Relaxed structures: AgHg2GaSe3S

In AgHg2GaSe3S, every Ga atom was replaced by Al, Sc or In. Each began in the structure of AgHg2GaSe3S, and the atoms and the lattice relaxed within its symmetry.

AgHg2GaSe3S (Cm), relaxed in r2SCAN+rVV10 (our DFT code):
{"group": "Cm", "cell": {"a": 8.486, "b": 8.467, "c": 7.085, "beta": 126.09}, "sites": [["Ag", "2a", 0.0392, 0, 0.0118], ["Ga", "2a", 0.4981, 0, 0.0029], ["Hg", "4b", 0.4816, 0.2516, 0.4921], ["S", "2a", 0.4016, 0, 0.2442], ["Se", "2a", 0.3491, 0.5, 0.2144], ["Se", "4b", 0.3744, 0.2373, 0.7712]]}

AgHg2GaSe3S (Cm), relaxed in LDA (SIESTA):
{"group": "Cm", "cell": {"a": 8.422, "b": 8.398, "c": 7.005, "beta": 126.0}, "sites": [["Ag", "2a", 0.0484, 0, 0.0125], ["Ga", "2a", 0.4998, 0, 0.0022], ["Hg", "4b", 0.4773, 0.2518, 0.4908], ["S", "2a", 0.4037, 0, 0.2494], ["Se", "2a", 0.3543, 0.5, 0.2113], ["Se", "4b", 0.3696, 0.2418, 0.7715]]}

AgHg2AlSe3S (Cm), relaxed in PBEsol (our DFT code):
{"group": "Cm", "cell": {"a": 8.405, "b": 8.416, "c": 7.087, "beta": 125.71}, "sites": [["Ag", "2a", 0.0271, 0, 0.0106], ["Al", "2a", 0.4949, 0, 0.0046], ["Hg", "4b", 0.4908, 0.248, 0.4929], ["S", "2a", 0.3891, 0, 0.2354], ["Se", "2a", 0.3477, 0.5, 0.2196], ["Se", "4b", 0.3798, 0.2376, 0.772]]}

AgHg2AlSe3S (Cm), relaxed in r2SCAN+rVV10 (our DFT code):
{"group": "Cm", "cell": {"a": 8.487, "b": 8.471, "c": 7.064, "beta": 126.26}, "sites": [["Ag", "2a", 0.0364, 0, 0.0108], ["Al", "2a", 0.4972, 0, 0.0046], ["Hg", "4b", 0.4839, 0.2513, 0.4926], ["S", "2a", 0.4005, 0, 0.2415], ["Se", "2a", 0.346, 0.5, 0.2134], ["Se", "4b", 0.3761, 0.2352, 0.7723]]}

AgHg2AlSe3S (Cm), relaxed in HSE06 (our DFT code):
{"group": "Cm", "cell": {"a": 8.533, "b": 8.533, "c": 7.119, "beta": 126.14}, "sites": [["Ag", "2a", 0.022, 0, 0.0085], ["Al", "2a", 0.4949, 0, 0.0056], ["Hg", "4b", 0.4935, 0.2474, 0.4938], ["S", "2a", 0.3922, 0, 0.2352], ["Se", "2a", 0.3435, 0.5, 0.2238], ["Se", "4b", 0.3802, 0.2325, 0.7697]]}

AgHg2AlSe3S (Cm), relaxed in LDA (SIESTA):
{"group": "Cm", "cell": {"a": 8.424, "b": 8.404, "c": 6.977, "beta": 126.35}, "sites": [["Ag", "2a", 0.0481, 0, 0.0102], ["Al", "2a", 0.0004, 0.5, 0.0045], ["Hg", "4b", 0.4765, 0.2521, 0.4907], ["S", "2a", 0.4053, 0, 0.2484], ["Se", "2a", 0.3523, 0.5, 0.2087], ["Se", "4b", 0.3705, 0.2395, 0.7734]]}

AgHg2ScSe3S (Cm), relaxed in PBEsol (our DFT code):
{"group": "Cm", "cell": {"a": 8.476, "b": 8.434, "c": 7.329, "beta": 125.2}, "sites": [["Ag", "2a", 0.026, 0, 0.0087], ["Hg", "4b", 0.4914, 0.2489, 0.4938], ["S", "2a", 0.382, 0, 0.2489], ["Sc", "2a", 0.4937, 0, 0.0078], ["Se", "2a", 0.3651, 0.5, 0.2289], ["Se", "4b", 0.3753, 0.2479, 0.7591]]}

AgHg2ScSe3S (Cm), relaxed in r2SCAN+rVV10 (our DFT code):
{"group": "Cm", "cell": {"a": 8.525, "b": 8.47, "c": 7.341, "beta": 125.22}, "sites": [["Ag", "2a", 0.037, 0, 0.0087], ["Hg", "4b", 0.4821, 0.2516, 0.4933], ["S", "2a", 0.3935, 0, 0.2536], ["Sc", "2a", 0.4983, 0, 0.0069], ["Se", "2a", 0.3686, 0.5, 0.2269], ["Se", "4b", 0.3692, 0.2472, 0.7586]]}

AgHg2ScSe3S (Cm), relaxed in HSE06 (our DFT code):
{"group": "Cm", "cell": {"a": 8.605, "b": 8.56, "c": 7.388, "beta": 125.36}, "sites": [["Ag", "2a", 0.022, 0, 0.0089], ["Hg", "4b", 0.4934, 0.2475, 0.4946], ["S", "2a", 0.3852, 0, 0.2483], ["Sc", "2a", 0.4942, 0, 0.0069], ["Se", "2a", 0.3627, 0.5, 0.2348], ["Se", "4b", 0.3745, 0.2444, 0.7559]]}

AgHg2ScSe3S (Cm), relaxed in LDA (SIESTA):
{"group": "Cm", "cell": {"a": 8.466, "b": 8.41, "c": 7.172, "beta": 125.64}, "sites": [["Ag", "2a", 0.0509, 0, 0.0068], ["Hg", "4b", 0.472, 0.2531, 0.4908], ["S", "2a", 0.4018, 0, 0.2581], ["Sc", "2a", 0.0042, 0.5, 0.0075], ["Se", "2a", 0.3741, 0.5, 0.2205], ["Se", "4b", 0.3626, 0.2491, 0.7627]]}

AgHg2InSe3S (Cm), relaxed in r2SCAN+rVV10 (our DFT code):
{"group": "Cm", "cell": {"a": 8.587, "b": 8.554, "c": 7.302, "beta": 125.44}, "sites": [["Ag", "2a", 0.0363, 0, 0.015], ["Hg", "4b", 0.4838, 0.2493, 0.4928], ["In", "2a", 0.4979, 0, 0.0001], ["S", "2a", 0.3906, 0, 0.2522], ["Se", "2a", 0.3694, 0.5, 0.2314], ["Se", "4b", 0.3692, 0.2517, 0.7579]]}

AgHg2InSe3S (Cm), relaxed in LDA (SIESTA):
{"group": "Cm", "cell": {"a": 8.539, "b": 8.506, "c": 7.191, "beta": 125.59}, "sites": [["Ag", "2a", 0.0448, 0, 0.0164], ["Hg", "4b", 0.4794, 0.2492, 0.4914], ["In", "2a", 0.0001, 0.5, 0.999], ["S", "2a", 0.3925, 0, 0.2554], ["Se", "2a", 0.3742, 0.5, 0.2294], ["Se", "4b", 0.3649, 0.2555, 0.7585]]}

AgHg2ScSe3S (Cm), held on the lattice of AgHg2GaSe3S, relaxed in r2SCAN (our DFT code):
{"group": "Cm", "cell": {"a": 8.527, "b": 8.523, "c": 7.137, "beta": 125.98}, "sites": [["Ag", "2a", 0.0506, 0, 0.0033], ["Hg", "4b", 0.4698, 0.2559, 0.4898], ["S", "2a", 0.4055, 0, 0.2639], ["Sc", "2a", 0.0042, 0.5, 0.0079], ["Se", "2a", 0.3741, 0.5, 0.2201], ["Se", "4b", 0.363, 0.2481, 0.7626]]}

AgHg2ScSe3S (Cm), held on the lattice of AgHg2GaSe3S, relaxed in PBEsol (our DFT code):
{"group": "Cm", "cell": {"a": 8.405, "b": 8.419, "c": 7.114, "beta": 125.57}, "sites": [["Ag", "2a", 0.4526, 0.5, 0.9968], ["Hg", "4b", 0.0274, 0.245, 0.51], ["S", "2a", 0.1001, 0.5, 0.7386], ["Sc", "2a", 0.4968, 0, 0.9914], ["Se", "2a", 0.1245, 0, 0.7795], ["Se", "4b", 0.1357, 0.2502, 0.2369]]}

AgHg2ScSe3S (Cm), held on the lattice of AgHg2GaSe3S, relaxed in r2SCAN+rVV10 (our DFT code):
{"group": "Cm", "cell": {"a": 8.487, "b": 8.467, "c": 7.085, "beta": 126.1}, "sites": [["Ag", "2a", 0.0638, 0, 0.9977], ["Hg", "4b", 0.4557, 0.2595, 0.4858], ["S", "2a", 0.4182, 0, 0.2734], ["Sc", "2a", 0.0105, 0.5, 0.0096], ["Se", "2a", 0.3823, 0.5, 0.2166], ["Se", "4b", 0.3569, 0.2493, 0.7655]]}

AgHg2ScSe3S (Cm), held on the lattice of AgHg2GaSe3S, relaxed in HSE06 (our DFT code):
{"group": "Cm", "cell": {"a": 8.541, "b": 8.539, "c": 7.15, "beta": 126.02}, "sites": [["Ag", "2a", 0.0324, 0, 0.0073], ["Hg", "4b", 0.4862, 0.2507, 0.4929], ["S", "2a", 0.3913, 0, 0.2547], ["Sc", "2a", 0.4975, 0, 0.0072], ["Se", "2a", 0.3661, 0.5, 0.2281], ["Se", "4b", 0.3702, 0.2464, 0.7584]]}

AgHg2ScSe3S (Cm), held on the lattice of AgHg2GaSe3S, relaxed in LDA (SIESTA):
{"group": "Cm", "cell": {"a": 8.421, "b": 8.396, "c": 7.004, "beta": 125.99}, "sites": [["Ag", "2a", 0.0665, 0, 0.997], ["Hg", "4b", 0.4568, 0.2579, 0.4868], ["S", "2a", 0.4172, 0, 0.2707], ["Sc", "2a", 0.0118, 0.5, 0.0086], ["Se", "2a", 0.3825, 0.5, 0.2138], ["Se", "4b", 0.3542, 0.2505, 0.7682]]}
